Relaxed point defects in Te (P3121)

Each is one defect in a periodic cell, named by the atoms that it adds and removes. Nearby atoms may have rearranged, and its site needn't be the most stable one. Unless it was free, the lattice is the bulk crystal's, which may come from another functional.

One Te vacancy (Te53, charge +2), loosely relaxed in r2SCAN+rVV10:
53
Lattice="-13.3977 0 0 -6.6988 -11.6027 0 -6.6988 3.8676 11.8973" pbc="T T T"
Te -13.98 -8.812 0.016
Te -11.782 -4.975 0.023
Te -7.315 -4.916 0.008
Te -5.069 -1.056 0.01
Te -16.221 -4.998 0.08
Te -9.553 -1.021 0.075
Te -12.187 -7.739 1.984
Te -7.733 -7.708 1.966
Te -16.61 -7.637 1.99
Te -14.451 -3.869 2.005
Te -9.951 -3.939 1.996
Te -5.511 -3.848 1.987
Te -7.671 0.015 2
Te -3.308 0.026 2
Te -13.955 -6.697 3.939
Te -18.422 -6.632 3.929
Te -9.486 -6.619 3.867
Te -7.263 -2.803 3.946
Te -9.49 1.011 3.898
Te -11.688 -2.913 3.972
Te -16.24 -2.829 3.956
Te -5.063 1.057 3.95
Te -14.265 1.296 4.417
Te -14.02 -8.849 5.921
Te -14.107 -0.962 5.944
Te -9.497 -1.05 5.939
Te -18.463 -8.77 5.954
Te -9.583 -8.778 6.007
Te -16.245 -4.953 5.962
Te -11.744 -4.972 5.961
Te -20.695 -4.917 5.955
Te -5.107 -1.074 5.975
Te -12.165 -7.795 7.862
Te -16.655 -7.688 7.926
Te -18.902 -3.856 7.936
Te -9.903 -3.852 7.941
Te -14.466 -3.844 7.926
Te -16.652 -0.023 7.95
Te -7.681 -0.015 7.879
Te -21.076 -7.709 7.993
Te -12.203 0.049 8.003
Te -9.612 1.019 9.8
Te -14.044 -6.81 9.903
Te -22.87 -6.72 9.941
Te -18.464 -6.668 9.884
Te -20.667 -2.834 9.89
Te -16.211 -2.795 9.869
Te -11.69 -2.762 9.88
Te -18.423 1.021 9.908
Te -14.008 1.104 9.947
Te -7.629 2.537 11.417
Te -16.226 -4.922 11.869
Te -25.083 -4.81 11.887

One Te vacancy (Te53, charge -2), loosely relaxed in r2SCAN+rVV10:
53
Lattice="-13.3977 0 0 -6.6988 -11.6027 0 -6.6988 3.8676 11.8973" pbc="T T T"
Te -13.99 -8.811 0.004
Te -9.528 -8.763 0.021
Te -2.904 -5.007 0.002
Te -7.307 -4.899 0.007
Te -9.498 -1.011 0.045
Te -4.931 -0.997 0.066
Te -13.201 -0.105 1.195
Te -16.825 -7.829 1.907
Te -14.499 -3.9 1.919
Te -12.206 -7.734 1.987
Te -7.74 -7.673 1.977
Te -5.506 -3.855 1.99
Te -9.998 -3.836 1.988
Te -7.642 0.022 1.994
Te -3.031 0.087 2.028
Te -13.809 0.904 3.78
Te -18.438 -6.767 3.925
Te -14.001 -6.719 3.92
Te -9.496 -6.69 3.937
Te -16.189 -2.855 3.916
Te -11.754 -2.823 3.914
Te -7.252 -2.816 3.949
Te -9.499 1.017 3.87
Te -5.005 1.045 3.947
Te -18.49 -8.88 5.916
Te -22.932 -8.814 5.947
Te -14.039 -8.804 5.937
Te -11.826 -4.964 5.942
Te -9.52 -1.046 5.931
Te -20.698 -4.931 5.952
Te -16.248 -4.921 5.95
Te -14.033 -1.079 6.011
Te -18.424 -1.016 5.953
Te -16.649 -7.753 7.936
Te -21.135 -7.723 7.91
Te -12.269 -7.662 7.949
Te -18.91 -3.856 7.931
Te -10.041 -3.873 7.922
Te -14.444 -3.81 7.948
Te -7.796 0.008 7.948
Te -12.234 0.039 7.953
Te -16.655 0.092 7.95
Te -22.871 -6.707 9.904
Te -18.379 -6.714 9.904
Te -11.795 -2.857 9.88
Te -20.676 -2.844 9.883
Te -16.201 -2.791 9.874
Te -18.452 1.131 9.896
Te -13.981 1.108 9.913
Te -14.019 -6.815 10.005
Te -9.489 1.049 9.957
Te -12.042 -5.138 11.809
Te -18.445 -1.018 11.88

One Te vacancy (Te53, charge -4), relaxed in r2SCAN+rVV10:
53
Lattice="-13.3977 0 0 -6.6988 -11.6027 0 -6.6988 3.8676 11.8973" pbc="T T T"
Te -14.024 -8.8 0.019
Te -9.506 -8.832 0.044
Te -16.213 -4.928 0.019
Te -11.809 -4.876 0.03
Te -7.282 -4.893 0.004
Te -4.919 -1.046 0.027
Te -13.9 -1.082 0.142
Te -9.571 -1.025 0.092
Te -16.618 -7.696 1.995
Te -12.249 -7.674 1.985
Te -7.735 -7.713 2.029
Te -10.033 -3.776 1.986
Te -5.474 -3.789 1.985
Te -14.276 -3.651 2
Te -7.68 0.023 2.008
Te -2.89 0.074 2.004
Te -13.75 1.047 3.808
Te -18.413 -6.708 3.927
Te -13.958 -6.596 3.932
Te -7.271 -2.774 3.948
Te -16.14 -2.701 3.889
Te -11.727 -2.629 3.894
Te -4.914 1.099 3.912
Te -9.532 -6.669 3.979
Te -9.395 1.017 3.986
Te -14.257 -9.219 5.897
Te -18.576 -8.87 5.872
Te -16.235 -4.879 5.932
Te -14.009 -0.901 5.86
Te -9.589 -8.81 5.975
Te -12.059 -5.334 5.959
Te -20.688 -4.902 5.971
Te -9.764 -1.431 5.959
Te -18.42 -0.96 5.965
Te -12.327 -7.893 7.896
Te -16.639 -7.78 7.896
Te -10.137 -4.076 7.892
Te -18.92 -3.806 7.949
Te -14.488 -3.848 7.925
Te -7.881 -0.181 7.934
Te -21.187 -7.71 7.96
Te -16.708 0.133 7.996
Te -12.261 0.074 7.965
Te -20.703 -2.694 9.84
Te -13.992 -6.798 9.948
Te -18.342 -6.722 9.886
Te -22.881 -6.595 9.914
Te -11.778 -2.914 9.889
Te -16.218 -2.773 9.886
Te -9.591 0.95 9.902
Te -14.041 1.148 9.944
Te -18.548 1.29 9.904
Te -11.791 -4.939 11.893

One Te vacancy (Te53, charge +1, atomic moments summing to 0.6 μB), relaxed in r2SCAN+rVV10:
53
Lattice="-13.3977 0 0 -6.6988 -11.6027 0 -6.6988 3.8676 11.8973" pbc="T T T"
Te -13.991 -8.811 0.003
Te -16.266 -4.978 0.022
Te -11.796 -4.929 0.014
Te -7.321 -4.91 0.015
Te -5.052 -1.062 0.007
Te -9.554 -1.041 0.042
Te -16.65 -7.697 1.983
Te -12.197 -7.734 1.97
Te -7.747 -7.726 1.96
Te -14.48 -3.859 1.971
Te -9.978 -3.899 1.99
Te -5.512 -3.85 1.989
Te -7.717 0.007 1.986
Te -3.268 0.016 1.978
Te -18.431 -6.677 3.926
Te -13.96 -6.703 3.928
Te -9.502 -6.631 3.861
Te -16.241 -2.824 3.931
Te -7.27 -2.805 3.944
Te -9.519 1.002 3.898
Te -5.054 1.035 3.928
Te -11.719 -2.892 3.956
Te -14.233 1.249 4.358
Te -14.01 -8.832 5.907
Te -11.773 -4.951 5.95
Te -16.257 -4.931 5.94
Te -9.533 -1.057 5.937
Te -18.437 -8.774 5.973
Te -9.567 -8.814 5.963
Te -20.702 -4.914 5.954
Te -18.477 -1.059 5.969
Te -14.083 -0.944 6.01
Te -12.149 -7.801 7.837
Te -16.626 -7.713 7.937
Te -18.908 -3.853 7.932
Te -9.946 -3.868 7.945
Te -14.488 -3.846 7.916
Te -16.662 0.014 7.942
Te -7.758 0.008 7.91
Te -21.082 -7.74 7.984
Te -12.17 0.041 8.036
Te -13.961 -6.775 9.922
Te -22.889 -6.737 9.921
Te -18.443 -6.693 9.871
Te -20.68 -2.829 9.883
Te -16.225 -2.782 9.858
Te -11.745 -2.835 9.886
Te -9.587 1.01 9.869
Te -18.478 1.09 9.932
Te -14 1.08 9.947
Te -7.266 2.729 11.705
Te -25.115 -4.895 11.892
Te -16.23 -4.912 11.862

One interstitial Te atom (Te55, charge +2), loosely relaxed in r2SCAN+rVV10:
55
Lattice="-13.3977 0 0 -6.6988 -11.6027 0 -6.6988 3.8676 11.8973" pbc="T T T"
Te -14.046 -8.753 0.01
Te -16.187 -4.855 0.022
Te -11.795 -4.949 0.031
Te -14.02 -1.301 0.019
Te -5.051 -1.076 0.015
Te -6.573 -9.246 1.562
Te -8.418 -7.21 1.75
Te -12.288 -7.71 2.024
Te -14.409 -3.857 2.043
Te -9.999 -3.848 2.031
Te -5.485 -3.783 1.994
Te -7.721 0.009 1.968
Te -3.31 0.054 1.972
Te -12.11 -0.451 2.098
Te -16.322 -7.478 2.181
Te -7.285 -2.768 3.929
Te -9.456 1.041 3.934
Te -5.076 1.043 3.933
Te -18.318 -6.609 3.964
Te -11.766 -2.924 4.034
Te -16.21 -2.834 3.98
Te -13.954 -6.669 4.068
Te -13.764 0.714 4.147
Te -9.834 -6.541 4.224
Te -9.596 -8.838 5.9
Te -7.371 -4.911 5.933
Te -9.51 -1.073 5.943
Te -14.022 -8.897 6.036
Te -18.312 -8.724 5.953
Te -16.287 -4.988 5.997
Te -14.08 -1.365 6.05
Te -5.1 -1.093 5.954
Te -11.785 -5.009 6.117
Te -21.143 -7.717 7.826
Te -18.952 -3.839 7.912
Te -9.868 -3.767 7.939
Te -12.16 -0.055 7.925
Te -16.704 -0.007 7.925
Te -7.7 0.017 7.946
Te -12.192 -7.834 8.01
Te -16.527 -7.705 7.956
Te -14.513 -3.946 8.031
Te -11.706 -2.523 9.729
Te -22.855 -6.772 9.82
Te -18.455 -6.695 9.827
Te -16.381 -2.805 9.837
Te -13.938 1.149 9.829
Te -20.691 -2.751 9.881
Te -18.449 1.029 9.904
Te -9.487 1.091 9.878
Te -13.879 -6.831 10.017
Te -16.696 -4.97 11.687
Te -24.582 -4.663 11.845
Te -14.003 -0.864 11.826
Te -16.19 2.754 11.88

One interstitial Te atom (Te55, charge +4), loosely relaxed in r2SCAN+rVV10:
55
Lattice="-13.3977 0 0 -6.6988 -11.6027 0 -6.6988 3.8676 11.8973" pbc="T T T"
Te -13.966 -8.793 0.043
Te -9.599 -8.792 0.002
Te -7.397 -4.92 0.009
Te -5.118 -1.017 0.023
Te -11.818 -5.01 0.065
Te -17.529 -10.587 1.58
Te -12.193 -7.718 2.044
Te -7.802 -7.735 1.985
Te -16.637 -7.406 1.971
Te -14.528 -3.869 2
Te -9.984 -3.931 2.028
Te -5.548 -3.868 1.981
Te -7.314 -0.076 2.014
Te -3.332 0.02 2.007
Te -12.877 -0.66 2.18
Te -9.512 -6.693 3.945
Te -18.509 -6.528 3.922
Te -13.984 -6.721 3.992
Te -7.301 -2.861 3.98
Te -16.312 -2.824 3.971
Te -5.095 1.026 3.977
Te -11.729 -3.051 4.094
Te -9.195 0.919 4.118
Te -14.29 1.088 4.172
Te -18.446 -8.695 5.917
Te -22.871 -8.833 5.963
Te -20.724 -4.965 5.976
Te -16.311 -4.949 5.978
Te -9.493 -1.212 6.038
Te -18.528 -1.145 6.013
Te -14.191 -1.149 5.996
Te -13.977 -8.841 6.056
Te -11.756 -5.109 6.074
Te -12.214 -0.037 7.769
Te -20.968 -7.749 7.916
Te -16.703 -7.644 7.924
Te -14.523 -3.853 7.949
Te -9.887 -3.883 7.924
Te -18.892 -3.847 7.973
Te -16.69 -0.033 7.978
Te -7.57 -0.027 7.968
Te -12.228 -7.774 8.063
Te -11.744 -2.528 9.627
Te -9.571 1.024 9.735
Te -22.775 -6.693 9.819
Te -18.503 -6.58 9.864
Te -20.668 -2.822 9.935
Te -16.287 -2.791 9.904
Te -18.474 0.991 9.949
Te -14.1 1.055 9.939
Te -14.052 -6.693 9.95
Te -7.749 2.591 11.57
Te -11.823 -4.499 11.784
Te -15.935 2.746 11.795
Te -9.599 -1.013 11.888

One interstitial Te atom (Te55, charge +3, atomic moments summing to 0.6 μB), loosely relaxed in r2SCAN+rVV10:
55
Lattice="-13.3977 0 0 -6.6988 -11.6027 0 -6.6988 3.8676 11.8973" pbc="T T T"
Te -13.953 -8.817 0.045
Te -9.586 -8.8 0.011
Te -7.387 -4.923 0.003
Te -11.797 -5.005 0.061
Te -17.646 -10.269 1.769
Te -16.608 -7.312 1.949
Te -12.188 -7.735 2.032
Te -7.798 -7.741 2.005
Te -9.968 -3.958 2.036
Te -14.506 -3.865 1.982
Te -5.53 -3.878 1.975
Te -7.367 -0.151 1.979
Te -3.335 0.009 2
Te -12.826 -0.647 2.153
Te -18.503 -6.512 3.942
Te -16.298 -2.824 3.948
Te -13.981 -6.718 3.977
Te -9.524 -6.718 3.973
Te -7.277 -2.878 3.972
Te -5.076 1.032 3.976
Te -11.74 -3.048 4.074
Te -9.175 0.83 4.08
Te -14.269 1.02 4.125
Te -18.424 -8.701 5.88
Te -22.885 -8.851 5.976
Te -20.719 -4.989 5.98
Te -16.296 -4.95 5.97
Te -9.474 -1.295 6.046
Te -14.215 -1.176 5.978
Te -18.5 -1.13 6.004
Te -13.97 -8.841 6.052
Te -11.763 -5.09 6.068
Te -12.293 -0.017 7.827
Te -21.009 -7.761 7.942
Te -16.687 -7.642 7.904
Te -14.512 -3.857 7.946
Te -9.896 -3.885 7.925
Te -7.604 -0.057 7.936
Te -12.229 -7.793 8.046
Te -18.887 -3.863 7.964
Te -16.692 -0.03 7.99
Te -11.759 -2.466 9.575
Te -9.581 1.064 9.708
Te -22.778 -6.776 9.907
Te -14.037 -6.695 9.946
Te -18.476 -6.594 9.863
Te -20.66 -2.84 9.927
Te -16.279 -2.798 9.903
Te -18.476 0.996 9.948
Te -14.116 1.091 9.964
Te -7.735 2.602 11.583
Te -11.874 -4.39 11.802
Te -9.574 -0.974 11.841
Te -15.993 2.689 11.876
Te -11.793 2.828 11.885
